Relaxed surfaces of Mg4Rh7Ge6 (Im-3m)

Miller indices refer to the conventional cell with roughly a = 8.0 Å. A slab's termination, or an adsorbate's site, needn't be the most stable one. Unless it was free, the lattice is the bulk crystal's, which may come from another functional.

A (111) slab (48 Ge, 32 Mg and 56 Rh atoms), relaxed in RPBE:
136
Lattice="11.5961 0 0 0 20.085 0 0 0 23.8082" pbc="T T F"
Rh 0 0.008 7.588
Mg 5.798 3.357 8.055
Ge 0 8.873 8.139
Mg 0 13.38 8.057
Ge 3.892 15.666 8.134
Ge 7.704 15.666 8.134
Ge 5.798 18.931 8.146
Ge 1.884 5.583 8.15
Ge 9.712 5.583 8.15
Rh 4.382 0.81 8.409
Rh 7.214 0.81 8.409
Rh 2.892 3.384 8.41
Rh 8.704 3.384 8.41
Rh 4.288 5.85 8.393
Rh 7.308 5.85 8.393
Rh 1.416 10.83 8.39
Rh 10.18 10.83 8.39
Rh 2.922 13.452 8.389
Rh 8.674 13.452 8.389
Rh 1.484 15.894 8.405
Rh 10.112 15.894 8.405
Mg 0 3.325 8.481
Mg 2.883 8.354 8.501
Mg 8.713 8.354 8.501
Mg 5.798 13.445 8.519
Mg 2.908 18.413 8.499
Mg 8.688 18.413 8.499
Ge 1.915 1.1 8.561
Ge 9.681 1.1 8.561
Ge 5.798 7.813 8.598
Ge 3.867 11.166 8.598
Ge 7.729 11.166 8.598
Ge 0 17.886 8.56
Rh 0 6.697 9.336
Rh 5.798 16.732 9.326
Ge 4.038 2.326 10.391
Ge 7.558 2.326 10.391
Ge 5.798 5.408 10.371
Ge 1.789 12.363 10.365
Ge 9.807 12.363 10.365
Ge 0 15.43 10.387
Mg 0 20.082 10.49
Mg 5.798 10.047 10.577
Rh 2.909 0.027 10.733
Rh 8.687 0.027 10.733
Rh 1.481 2.501 10.73
Rh 10.115 2.501 10.73
Rh 4.353 7.532 10.737
Rh 7.243 7.532 10.737
Rh 2.905 10.046 10.732
Rh 8.691 10.046 10.732
Rh 4.352 12.551 10.736
Rh 7.244 12.551 10.736
Rh 1.429 17.557 10.73
Rh 10.167 17.557 10.73
Mg 5.798 0.016 10.792
Mg 2.939 5.006 10.804
Mg 8.657 5.006 10.804
Mg 0 10.095 10.796
Mg 2.876 15.044 10.784
Mg 8.72 15.044 10.784
Ge 0 4.624 11.009
Ge 1.768 7.718 11.021
Ge 9.828 7.718 11.021
Ge 4.015 17.763 11.042
Ge 7.581 17.763 11.042
Ge 5.798 14.709 11.056
Rh 5.798 3.353 11.911
Rh 0 13.385 11.897
Ge 0 2.029 12.753
Ge 4.03 9.019 12.787
Ge 7.567 9.019 12.787
Ge 5.798 12.114 12.8
Ge 1.783 19.06 12.766
Ge 9.813 19.06 12.766
Mg 2.922 1.693 13.024
Mg 8.674 1.693 13.024
Mg 5.798 6.642 13.012
Mg 2.859 11.732 13.004
Mg 8.737 11.732 13.004
Mg 0 16.721 13.016
Rh 1.446 4.186 13.072
Rh 10.15 4.186 13.072
Rh 2.893 6.692 13.076
Rh 8.703 6.692 13.076
Rh 1.445 9.206 13.071
Rh 10.151 9.206 13.071
Rh 4.317 14.236 13.078
Rh 7.279 14.236 13.078
Rh 2.889 16.71 13.075
Rh 8.707 16.71 13.075
Rh 4.369 19.266 13.078
Rh 7.227 19.266 13.078
Mg 0 6.691 13.231
Mg 5.798 16.74 13.318
Ge 5.798 1.308 13.421
Ge 4.009 4.375 13.443
Ge 7.587 4.375 13.443
Ge 0 11.329 13.438
Ge 1.76 14.411 13.417
Ge 9.836 14.411 13.417
Rh 0 0.005 14.482
Rh 5.798 10.04 14.472
Ge 1.931 5.572 15.211
Ge 9.665 5.572 15.211
Ge 0 8.924 15.21
Ge 3.883 15.638 15.247
Ge 7.713 15.638 15.247
Ge 5.798 18.937 15.248
Mg 0 3.292 15.289
Mg 2.915 8.384 15.307
Mg 8.681 8.384 15.307
Mg 5.798 13.412 15.327
Mg 2.89 18.41 15.309
Mg 8.706 18.41 15.309
Rh 4.314 0.843 15.404
Rh 7.282 0.843 15.404
Rh 2.876 3.286 15.419
Rh 8.72 3.286 15.419
Rh 4.382 5.908 15.418
Rh 7.214 5.908 15.418
Rh 1.51 10.888 15.415
Rh 10.086 10.888 15.415
Rh 2.906 13.353 15.398
Rh 8.69 13.353 15.398
Rh 1.416 15.928 15.399
Rh 10.18 15.928 15.399
Ge 1.906 1.072 15.674
Ge 9.69 1.072 15.674
Ge 5.798 7.864 15.669
Ge 3.914 11.154 15.658
Ge 7.682 11.154 15.658
Ge 0 17.892 15.662
Mg 5.798 3.358 15.752
Mg 0 13.38 15.753
Rh 5.798 16.729 16.221

A (111) slab with H added as an adsorbate (48 Ge, 1 H, 32 Mg and 56 Rh atoms), relaxed in RPBE with the first 95 atoms held:
137
Lattice="11.5961 0 0 0 20.085 0 0 0 23.8082" pbc="T T F"
Rh 0 0.008 6.338
Mg 5.798 3.357 6.805
Mg 0 13.38 6.807
Ge 1.884 5.583 6.9
Ge 9.712 5.583 6.9
Ge 0 8.873 6.889
Ge 3.892 15.666 6.884
Ge 7.704 15.666 6.884
Ge 5.798 18.931 6.896
Rh 4.288 5.85 7.143
Rh 7.308 5.85 7.143
Rh 1.416 10.83 7.14
Rh 10.18 10.83 7.14
Rh 2.922 13.452 7.139
Rh 8.674 13.452 7.139
Rh 4.382 0.81 7.159
Rh 7.214 0.81 7.159
Mg 0 3.325 7.231
Rh 2.892 3.384 7.16
Rh 8.704 3.384 7.16
Rh 1.484 15.894 7.155
Rh 10.112 15.894 7.155
Mg 2.908 18.413 7.249
Mg 8.688 18.413 7.249
Ge 1.915 1.1 7.311
Ge 9.681 1.1 7.311
Ge 5.798 7.813 7.348
Mg 2.883 8.354 7.251
Mg 8.713 8.354 7.251
Ge 3.867 11.166 7.348
Ge 7.729 11.166 7.348
Mg 5.798 13.445 7.269
Ge 0 17.886 7.31
Rh 0 6.697 8.086
Rh 5.798 16.732 8.076
Ge 4.038 2.326 9.141
Ge 7.558 2.326 9.141
Ge 5.798 5.408 9.121
Ge 1.789 12.363 9.115
Ge 9.807 12.363 9.115
Ge 0 15.43 9.137
Mg 0 20.082 9.24
Mg 5.798 10.047 9.327
Rh 2.909 0.027 9.483
Mg 5.798 0.016 9.542
Rh 8.687 0.027 9.483
Rh 1.481 2.501 9.48
Rh 10.115 2.501 9.48
Rh 4.353 7.532 9.487
Rh 7.243 7.532 9.487
Rh 2.905 10.046 9.482
Rh 8.691 10.046 9.482
Mg 0 10.095 9.546
Rh 4.352 12.551 9.486
Rh 7.244 12.551 9.486
Mg 2.876 15.044 9.534
Mg 8.72 15.044 9.534
Rh 1.429 17.557 9.48
Rh 10.167 17.557 9.48
Mg 2.939 5.006 9.554
Mg 8.657 5.006 9.554
Ge 0 4.624 9.759
Ge 1.768 7.718 9.771
Ge 9.828 7.718 9.771
Ge 5.798 14.709 9.806
Ge 4.015 17.763 9.792
Ge 7.581 17.763 9.792
Rh 0 13.385 10.647
Rh 5.798 3.353 10.661
Ge 0 2.029 11.503
Ge 4.03 9.019 11.537
Ge 7.567 9.019 11.537
Ge 5.798 12.114 11.55
Ge 1.783 19.06 11.516
Ge 9.813 19.06 11.516
Mg 2.922 1.693 11.774
Mg 8.674 1.693 11.774
Rh 1.446 4.186 11.822
Rh 10.15 4.186 11.822
Mg 5.798 6.642 11.762
Rh 2.893 6.692 11.826
Rh 8.703 6.692 11.826
Rh 1.445 9.206 11.821
Rh 10.151 9.206 11.821
Mg 2.859 11.732 11.754
Mg 8.737 11.732 11.754
Rh 4.317 14.236 11.828
Rh 7.279 14.236 11.828
Mg 0 16.721 11.766
Rh 2.889 16.71 11.825
Rh 8.707 16.71 11.825
Rh 4.369 19.266 11.828
Rh 7.227 19.266 11.828
Mg 0 6.691 11.981
Mg 5.798 16.74 12.068
Ge 5.798 1.298 12.168
Ge 4 4.387 12.199
Ge 7.596 4.387 12.199
Ge 0 11.33 12.189
Ge 1.76 14.411 12.167
Ge 9.836 14.411 12.167
Rh 5.798 10.072 13.203
Rh 0 20.083 13.227
Mg 0 3.294 14.043
Ge 1.941 5.565 13.957
Ge 9.655 5.565 13.957
Ge 0 8.924 13.959
Ge 3.884 15.637 13.996
Ge 7.712 15.637 13.996
Ge 5.798 18.932 13.999
Mg 2.895 8.391 14.057
Mg 8.701 8.391 14.057
Mg 5.798 13.41 14.074
Mg 2.89 18.405 14.06
Mg 8.706 18.405 14.06
Rh 4.307 0.833 14.152
Rh 7.289 0.833 14.152
Rh 2.874 3.272 14.168
Rh 8.722 3.272 14.168
Rh 4.384 5.941 14.201
Rh 7.212 5.941 14.201
Rh 1.507 10.89 14.168
Rh 10.089 10.89 14.168
Rh 2.902 13.355 14.151
Rh 8.694 13.355 14.151
Rh 1.416 15.927 14.151
Rh 10.18 15.927 14.151
Ge 1.9 1.063 14.431
Ge 9.696 1.063 14.431
Mg 5.798 3.266 14.449
Ge 5.798 7.918 14.366
Ge 3.91 11.157 14.409
Ge 7.686 11.157 14.409
Ge 0 17.889 14.411
Mg 0 13.38 14.506
Rh 5.798 16.726 14.974
H 5.798 5.239 15.07

A (111) slab with H added as an adsorbate (48 Ge, 1 H, 32 Mg and 56 Rh atoms), relaxed in RPBE with the first 95 atoms held:
137
Lattice="11.5961 0 0 0 20.085 0 0 0 23.8082" pbc="T T F"
Rh 0 0.008 6.338
Mg 5.798 3.357 6.805
Mg 0 13.38 6.807
Ge 1.884 5.583 6.9
Ge 9.712 5.583 6.9
Ge 0 8.873 6.889
Ge 3.892 15.666 6.884
Ge 7.704 15.666 6.884
Ge 5.798 18.931 6.896
Rh 4.288 5.85 7.143
Rh 7.308 5.85 7.143
Rh 1.416 10.83 7.14
Rh 10.18 10.83 7.14
Rh 2.922 13.452 7.139
Rh 8.674 13.452 7.139
Rh 4.382 0.81 7.159
Rh 7.214 0.81 7.159
Mg 0 3.325 7.231
Rh 2.892 3.384 7.16
Rh 8.704 3.384 7.16
Rh 1.484 15.894 7.155
Rh 10.112 15.894 7.155
Mg 2.908 18.413 7.249
Mg 8.688 18.413 7.249
Ge 1.915 1.1 7.311
Ge 9.681 1.1 7.311
Ge 5.798 7.813 7.348
Mg 2.883 8.354 7.251
Mg 8.713 8.354 7.251
Ge 3.867 11.166 7.348
Ge 7.729 11.166 7.348
Mg 5.798 13.445 7.269
Ge 0 17.886 7.31
Rh 0 6.697 8.086
Rh 5.798 16.732 8.076
Ge 4.038 2.326 9.141
Ge 7.558 2.326 9.141
Ge 5.798 5.408 9.121
Ge 1.789 12.363 9.115
Ge 9.807 12.363 9.115
Ge 0 15.43 9.137
Mg 0 20.082 9.24
Mg 5.798 10.047 9.327
Rh 2.909 0.027 9.483
Mg 5.798 0.016 9.542
Rh 8.687 0.027 9.483
Rh 1.481 2.501 9.48
Rh 10.115 2.501 9.48
Rh 4.353 7.532 9.487
Rh 7.243 7.532 9.487
Rh 2.905 10.046 9.482
Rh 8.691 10.046 9.482
Mg 0 10.095 9.546
Rh 4.352 12.551 9.486
Rh 7.244 12.551 9.486
Mg 2.876 15.044 9.534
Mg 8.72 15.044 9.534
Rh 1.429 17.557 9.48
Rh 10.167 17.557 9.48
Mg 2.939 5.006 9.554
Mg 8.657 5.006 9.554
Ge 0 4.624 9.759
Ge 1.768 7.718 9.771
Ge 9.828 7.718 9.771
Ge 5.798 14.709 9.806
Ge 4.015 17.763 9.792
Ge 7.581 17.763 9.792
Rh 0 13.385 10.647
Rh 5.798 3.353 10.661
Ge 0 2.029 11.503
Ge 4.03 9.019 11.537
Ge 7.567 9.019 11.537
Ge 5.798 12.114 11.55
Ge 1.783 19.06 11.516
Ge 9.813 19.06 11.516
Mg 2.922 1.693 11.774
Mg 8.674 1.693 11.774
Rh 1.446 4.186 11.822
Rh 10.15 4.186 11.822
Mg 5.798 6.642 11.762
Rh 2.893 6.692 11.826
Rh 8.703 6.692 11.826
Rh 1.445 9.206 11.821
Rh 10.151 9.206 11.821
Mg 2.859 11.732 11.754
Mg 8.737 11.732 11.754
Rh 4.317 14.236 11.828
Rh 7.279 14.236 11.828
Mg 0 16.721 11.766
Rh 2.889 16.71 11.825
Rh 8.707 16.71 11.825
Rh 4.369 19.266 11.828
Rh 7.227 19.266 11.828
Mg 0 6.691 11.981
Mg 5.798 16.74 12.068
Ge 5.798 1.308 12.174
Ge 4.01 4.374 12.193
Ge 7.586 4.374 12.193
Ge 0 11.301 12.17
Ge 1.763 14.412 12.173
Ge 9.833 14.412 12.173
Rh 0 0.002 13.231
Rh 5.798 10.04 13.209
Ge 0 8.866 13.933
Mg 0 3.29 14.038
Ge 1.93 5.575 13.959
Ge 9.666 5.575 13.959
Ge 3.886 15.632 13.992
Ge 7.71 15.632 13.992
Ge 5.798 18.939 13.997
Mg 2.915 8.389 14.054
Mg 8.681 8.389 14.054
Rh 2.921 13.344 14.143
Rh 8.675 13.344 14.143
Mg 5.798 13.37 14.077
Rh 1.416 15.935 14.15
Rh 10.18 15.935 14.15
Mg 2.892 18.41 14.061
Mg 8.704 18.41 14.061
Rh 4.311 0.845 14.154
Rh 7.285 0.845 14.154
Rh 2.875 3.287 14.17
Rh 8.721 3.287 14.17
Rh 4.383 5.909 14.167
Rh 7.213 5.909 14.167
Rh 1.445 10.897 14.22
Rh 10.152 10.897 14.22
Ge 1.903 1.071 14.423
Ge 9.693 1.071 14.423
Ge 5.798 7.871 14.409
Ge 3.881 11.124 14.394
Ge 7.715 11.124 14.394
Mg 0 13.433 14.446
Ge 0 17.896 14.432
Mg 5.798 3.357 14.502
Rh 5.798 16.731 14.968
H 0 11.435 15.166

A (111) slab with H added as an adsorbate (48 Ge, 1 H, 32 Mg and 56 Rh atoms), relaxed in RPBE with the first 95 atoms held:
137
Lattice="11.5961 0 0 0 20.085 0 0 0 23.8082" pbc="T T F"
Rh 0 0.008 6.338
Mg 5.798 3.357 6.805
Mg 0 13.38 6.807
Ge 1.884 5.583 6.9
Ge 9.712 5.583 6.9
Ge 0 8.873 6.889
Ge 3.892 15.666 6.884
Ge 7.704 15.666 6.884
Ge 5.798 18.931 6.896
Rh 4.288 5.85 7.143
Rh 7.308 5.85 7.143
Rh 1.416 10.83 7.14
Rh 10.18 10.83 7.14
Rh 2.922 13.452 7.139
Rh 8.674 13.452 7.139
Rh 4.382 0.81 7.159
Rh 7.214 0.81 7.159
Mg 0 3.325 7.231
Rh 2.892 3.384 7.16
Rh 8.704 3.384 7.16
Rh 1.484 15.894 7.155
Rh 10.112 15.894 7.155
Mg 2.908 18.413 7.249
Mg 8.688 18.413 7.249
Ge 1.915 1.1 7.311
Ge 9.681 1.1 7.311
Ge 5.798 7.813 7.348
Mg 2.883 8.354 7.251
Mg 8.713 8.354 7.251
Ge 3.867 11.166 7.348
Ge 7.729 11.166 7.348
Mg 5.798 13.445 7.269
Ge 0 17.886 7.31
Rh 0 6.697 8.086
Rh 5.798 16.732 8.076
Ge 4.038 2.326 9.141
Ge 7.558 2.326 9.141
Ge 5.798 5.408 9.121
Ge 1.789 12.363 9.115
Ge 9.807 12.363 9.115
Ge 0 15.43 9.137
Mg 0 20.082 9.24
Mg 5.798 10.047 9.327
Rh 2.909 0.027 9.483
Mg 5.798 0.016 9.542
Rh 8.687 0.027 9.483
Rh 1.481 2.501 9.48
Rh 10.115 2.501 9.48
Rh 4.353 7.532 9.487
Rh 7.243 7.532 9.487
Rh 2.905 10.046 9.482
Rh 8.691 10.046 9.482
Mg 0 10.095 9.546
Rh 4.352 12.551 9.486
Rh 7.244 12.551 9.486
Mg 2.876 15.044 9.534
Mg 8.72 15.044 9.534
Rh 1.429 17.557 9.48
Rh 10.167 17.557 9.48
Mg 2.939 5.006 9.554
Mg 8.657 5.006 9.554
Ge 0 4.624 9.759
Ge 1.768 7.718 9.771
Ge 9.828 7.718 9.771
Ge 5.798 14.709 9.806
Ge 4.015 17.763 9.792
Ge 7.581 17.763 9.792
Rh 0 13.385 10.647
Rh 5.798 3.353 10.661
Ge 0 2.029 11.503
Ge 4.03 9.019 11.537
Ge 7.567 9.019 11.537
Ge 5.798 12.114 11.55
Ge 1.783 19.06 11.516
Ge 9.813 19.06 11.516
Mg 2.922 1.693 11.774
Mg 8.674 1.693 11.774
Rh 1.446 4.186 11.822
Rh 10.15 4.186 11.822
Mg 5.798 6.642 11.762
Rh 2.893 6.692 11.826
Rh 8.703 6.692 11.826
Rh 1.445 9.206 11.821
Rh 10.151 9.206 11.821
Mg 2.859 11.732 11.754
Mg 8.737 11.732 11.754
Rh 4.317 14.236 11.828
Rh 7.279 14.236 11.828
Mg 0 16.721 11.766
Rh 2.889 16.71 11.825
Rh 8.707 16.71 11.825
Rh 4.369 19.266 11.828
Rh 7.227 19.266 11.828
Mg 0 6.691 11.981
Mg 5.798 16.74 12.068
Ge 5.798 1.309 12.175
Ge 4.01 4.375 12.192
Ge 7.586 4.375 12.192
Ge 0 11.32 12.183
Ge 1.771 14.423 12.173
Ge 9.825 14.424 12.173
Rh 0 0.043 13.215
Rh 5.798 10.034 13.215
Mg 0 3.275 14.034
Ge 1.929 5.564 13.96
Ge 9.667 5.564 13.96
Ge 0 8.92 13.956
Ge 3.875 15.632 13.99
Ge 7.721 15.632 13.99
Ge 5.798 18.925 13.998
Mg 2.914 8.376 14.057
Mg 8.682 8.376 14.057
Rh 2.91 13.34 14.143
Rh 8.685 13.34 14.143
Mg 5.798 13.412 14.079
Mg 2.917 18.407 14.063
Mg 8.679 18.407 14.063
Rh 4.321 0.839 14.159
Rh 7.275 0.839 14.159
Rh 2.884 3.283 14.168
Rh 8.712 3.283 14.168
Rh 4.381 5.906 14.169
Rh 7.215 5.905 14.17
Rh 1.513 10.878 14.163
Rh 10.083 10.878 14.163
Rh 1.412 15.963 14.188
Rh 10.184 15.963 14.188
Ge 1.916 1.067 14.426
Ge 9.68 1.067 14.425
Ge 5.798 7.863 14.414
Ge 3.917 11.144 14.419
Ge 7.679 11.144 14.42
Ge 0 17.95 14.359
Mg 5.798 3.355 14.504
Mg 0 13.291 14.451
Rh 5.798 16.718 14.973
H 0 15.264 15.06

A (111) slab with OH added as an adsorbate (48 Ge, 1 H, 32 Mg, 1 O and 56 Rh atoms), relaxed in RPBE with the first 95 atoms held:
138
Lattice="11.5961 0 0 0 20.085 0 0 0 23.8082" pbc="T T F"
Rh 0 0.008 6.338
Mg 5.798 3.357 6.805
Mg 0 13.38 6.807
Ge 1.884 5.583 6.9
Ge 9.712 5.583 6.9
Ge 0 8.873 6.889
Ge 3.892 15.666 6.884
Ge 7.704 15.666 6.884
Ge 5.798 18.931 6.896
Rh 4.288 5.85 7.143
Rh 7.308 5.85 7.143
Rh 1.416 10.83 7.14
Rh 10.18 10.83 7.14
Rh 2.922 13.452 7.139
Rh 8.674 13.452 7.139
Rh 4.382 0.81 7.159
Rh 7.214 0.81 7.159
Mg 0 3.325 7.231
Rh 2.892 3.384 7.16
Rh 8.704 3.384 7.16
Rh 1.484 15.894 7.155
Rh 10.112 15.894 7.155
Mg 2.908 18.413 7.249
Mg 8.688 18.413 7.249
Ge 1.915 1.1 7.311
Ge 9.681 1.1 7.311
Ge 5.798 7.813 7.348
Mg 2.883 8.354 7.251
Mg 8.713 8.354 7.251
Ge 3.867 11.166 7.348
Ge 7.729 11.166 7.348
Mg 5.798 13.445 7.269
Ge 0 17.886 7.31
Rh 0 6.697 8.086
Rh 5.798 16.732 8.076
Ge 4.038 2.326 9.141
Ge 7.558 2.326 9.141
Ge 5.798 5.408 9.121
Ge 1.789 12.363 9.115
Ge 9.807 12.363 9.115
Ge 0 15.43 9.137
Mg 0 20.082 9.24
Mg 5.798 10.047 9.327
Rh 2.909 0.027 9.483
Mg 5.798 0.016 9.542
Rh 8.687 0.027 9.483
Rh 1.481 2.501 9.48
Rh 10.115 2.501 9.48
Rh 4.353 7.532 9.487
Rh 7.243 7.532 9.487
Rh 2.905 10.046 9.482
Rh 8.691 10.046 9.482
Mg 0 10.095 9.546
Rh 4.352 12.551 9.486
Rh 7.244 12.551 9.486
Mg 2.876 15.044 9.534
Mg 8.72 15.044 9.534
Rh 1.429 17.557 9.48
Rh 10.167 17.557 9.48
Mg 2.939 5.006 9.554
Mg 8.657 5.006 9.554
Ge 0 4.624 9.759
Ge 1.768 7.718 9.771
Ge 9.828 7.718 9.771
Ge 5.798 14.709 9.806
Ge 4.015 17.763 9.792
Ge 7.581 17.763 9.792
Rh 0 13.385 10.647
Rh 5.798 3.353 10.661
Ge 0 2.029 11.503
Ge 4.03 9.019 11.537
Ge 7.567 9.019 11.537
Ge 5.798 12.114 11.55
Ge 1.783 19.06 11.516
Ge 9.813 19.06 11.516
Mg 2.922 1.693 11.774
Mg 8.674 1.693 11.774
Rh 1.446 4.186 11.822
Rh 10.15 4.186 11.822
Mg 5.798 6.642 11.762
Rh 2.893 6.692 11.826
Rh 8.703 6.692 11.826
Rh 1.445 9.206 11.821
Rh 10.151 9.206 11.821
Mg 2.859 11.732 11.754
Mg 8.737 11.732 11.754
Rh 4.317 14.236 11.828
Rh 7.279 14.236 11.828
Mg 0 16.721 11.766
Rh 2.889 16.71 11.825
Rh 8.707 16.71 11.825
Rh 4.369 19.266 11.828
Rh 7.227 19.266 11.828
Mg 0 6.691 11.981
Mg 5.798 16.74 12.068
Ge 5.798 1.31 12.191
Ge 4.009 4.384 12.204
Ge 7.587 4.384 12.204
Ge 0 11.33 12.189
Ge 1.76 14.41 12.168
Ge 9.836 14.41 12.168
Rh 0 0.013 13.223
Rh 5.798 10.069 13.192
Ge 1.917 5.583 13.949
Ge 9.679 5.582 13.949
Mg 0 3.279 14.035
Ge 0 8.919 13.955
Ge 3.883 15.636 13.996
Ge 7.713 15.636 13.996
Ge 5.798 18.937 14.009
Mg 2.9 8.386 14.055
Mg 8.696 8.386 14.055
Rh 2.901 13.354 14.15
Mg 5.798 13.408 14.074
Rh 8.695 13.354 14.15
Rh 1.415 15.929 14.15
Rh 10.181 15.929 14.15
Mg 2.888 18.402 14.061
Mg 8.708 18.401 14.061
Rh 4.29 0.819 14.153
Rh 7.306 0.819 14.153
Rh 2.863 3.295 14.165
Rh 8.734 3.295 14.165
Rh 4.353 5.936 14.217
Rh 7.244 5.936 14.217
Rh 1.509 10.885 14.167
Rh 10.087 10.885 14.167
Ge 5.798 7.919 14.346
Ge 1.902 1.073 14.436
Ge 9.694 1.073 14.436
Ge 3.91 11.155 14.409
Ge 7.686 11.155 14.409
Ge 0 17.897 14.403
Mg 0 13.379 14.505
Mg 5.798 3.098 14.705
Rh 5.798 16.724 14.975
O 5.799 4.863 15.619
H 5.799 5.213 16.522

A (111) slab with OH added as an adsorbate (48 Ge, 1 H, 32 Mg, 1 O and 56 Rh atoms), relaxed in RPBE with the first 95 atoms held:
138
Lattice="11.5961 0 0 0 20.085 0 0 0 23.8082" pbc="T T F"
Rh 0 0.008 6.338
Mg 5.798 3.357 6.805
Mg 0 13.38 6.807
Ge 1.884 5.583 6.9
Ge 9.712 5.583 6.9
Ge 0 8.873 6.889
Ge 3.892 15.666 6.884
Ge 7.704 15.666 6.884
Ge 5.798 18.931 6.896
Rh 4.288 5.85 7.143
Rh 7.308 5.85 7.143
Rh 1.416 10.83 7.14
Rh 10.18 10.83 7.14
Rh 2.922 13.452 7.139
Rh 8.674 13.452 7.139
Rh 4.382 0.81 7.159
Rh 7.214 0.81 7.159
Mg 0 3.325 7.231
Rh 2.892 3.384 7.16
Rh 8.704 3.384 7.16
Rh 1.484 15.894 7.155
Rh 10.112 15.894 7.155
Mg 2.908 18.413 7.249
Mg 8.688 18.413 7.249
Ge 1.915 1.1 7.311
Ge 9.681 1.1 7.311
Ge 5.798 7.813 7.348
Mg 2.883 8.354 7.251
Mg 8.713 8.354 7.251
Ge 3.867 11.166 7.348
Ge 7.729 11.166 7.348
Mg 5.798 13.445 7.269
Ge 0 17.886 7.31
Rh 0 6.697 8.086
Rh 5.798 16.732 8.076
Ge 4.038 2.326 9.141
Ge 7.558 2.326 9.141
Ge 5.798 5.408 9.121
Ge 1.789 12.363 9.115
Ge 9.807 12.363 9.115
Ge 0 15.43 9.137
Mg 0 20.082 9.24
Mg 5.798 10.047 9.327
Rh 2.909 0.027 9.483
Mg 5.798 0.016 9.542
Rh 8.687 0.027 9.483
Rh 1.481 2.501 9.48
Rh 10.115 2.501 9.48
Rh 4.353 7.532 9.487
Rh 7.243 7.532 9.487
Rh 2.905 10.046 9.482
Rh 8.691 10.046 9.482
Mg 0 10.095 9.546
Rh 4.352 12.551 9.486
Rh 7.244 12.551 9.486
Mg 2.876 15.044 9.534
Mg 8.72 15.044 9.534
Rh 1.429 17.557 9.48
Rh 10.167 17.557 9.48
Mg 2.939 5.006 9.554
Mg 8.657 5.006 9.554
Ge 0 4.624 9.759
Ge 1.768 7.718 9.771
Ge 9.828 7.718 9.771
Ge 5.798 14.709 9.806
Ge 4.015 17.763 9.792
Ge 7.581 17.763 9.792
Rh 0 13.385 10.647
Rh 5.798 3.353 10.661
Ge 0 2.029 11.503
Ge 4.03 9.019 11.537
Ge 7.567 9.019 11.537
Ge 5.798 12.114 11.55
Ge 1.783 19.06 11.516
Ge 9.813 19.06 11.516
Mg 2.922 1.693 11.774
Mg 8.674 1.693 11.774
Rh 1.446 4.186 11.822
Rh 10.15 4.186 11.822
Mg 5.798 6.642 11.762
Rh 2.893 6.692 11.826
Rh 8.703 6.692 11.826
Rh 1.445 9.206 11.821
Rh 10.151 9.206 11.821
Mg 2.859 11.732 11.754
Mg 8.737 11.732 11.754
Rh 4.317 14.236 11.828
Rh 7.279 14.236 11.828
Mg 0 16.721 11.766
Rh 2.889 16.71 11.825
Rh 8.707 16.71 11.825
Rh 4.369 19.266 11.828
Rh 7.227 19.266 11.828
Mg 0 6.691 11.981
Mg 5.798 16.74 12.068
Ge 1.747 14.417 12.147
Ge 9.847 14.416 12.148
Ge 5.798 1.29 12.17
Ge 4.011 4.374 12.191
Ge 7.585 4.374 12.191
Ge 0 11.322 12.194
Rh 0.003 0.011 13.23
Rh 5.799 10.038 13.219
Ge 3.844 15.64 13.923
Ge 7.755 15.645 13.933
Mg 0.001 3.25 14.035
Ge 1.937 5.548 13.96
Ge 9.662 5.551 13.96
Ge -0.001 8.898 13.967
Rh 7.257 0.801 14.148
Mg 2.912 8.368 14.058
Mg 8.685 8.368 14.059
Rh 2.837 13.331 14.098
Rh 8.748 13.335 14.102
Rh 10.197 15.928 14.144
Mg 2.892 18.403 14.06
Mg 8.714 18.407 14.059
Ge 5.803 18.817 14.067
Rh 4.343 0.798 14.152
Rh 2.893 3.262 14.16
Rh 8.706 3.265 14.162
Rh 4.385 5.901 14.169
Rh 7.213 5.901 14.169
Rh 1.508 10.858 14.174
Rh 10.091 10.861 14.175
Rh 1.404 15.922 14.15
Mg 5.811 13.474 14.309
Ge 1.935 1.042 14.421
Ge 9.666 1.045 14.42
Ge 5.799 7.862 14.42
Ge 7.692 11.149 14.382
Ge 3.906 11.15 14.382
Ge 0.005 17.899 14.419
Mg 5.799 3.34 14.493
Mg 11.593 13.37 14.517
Rh 5.789 16.558 15.04
O 5.786 14.529 16.005
H 5.021 14.47 16.6
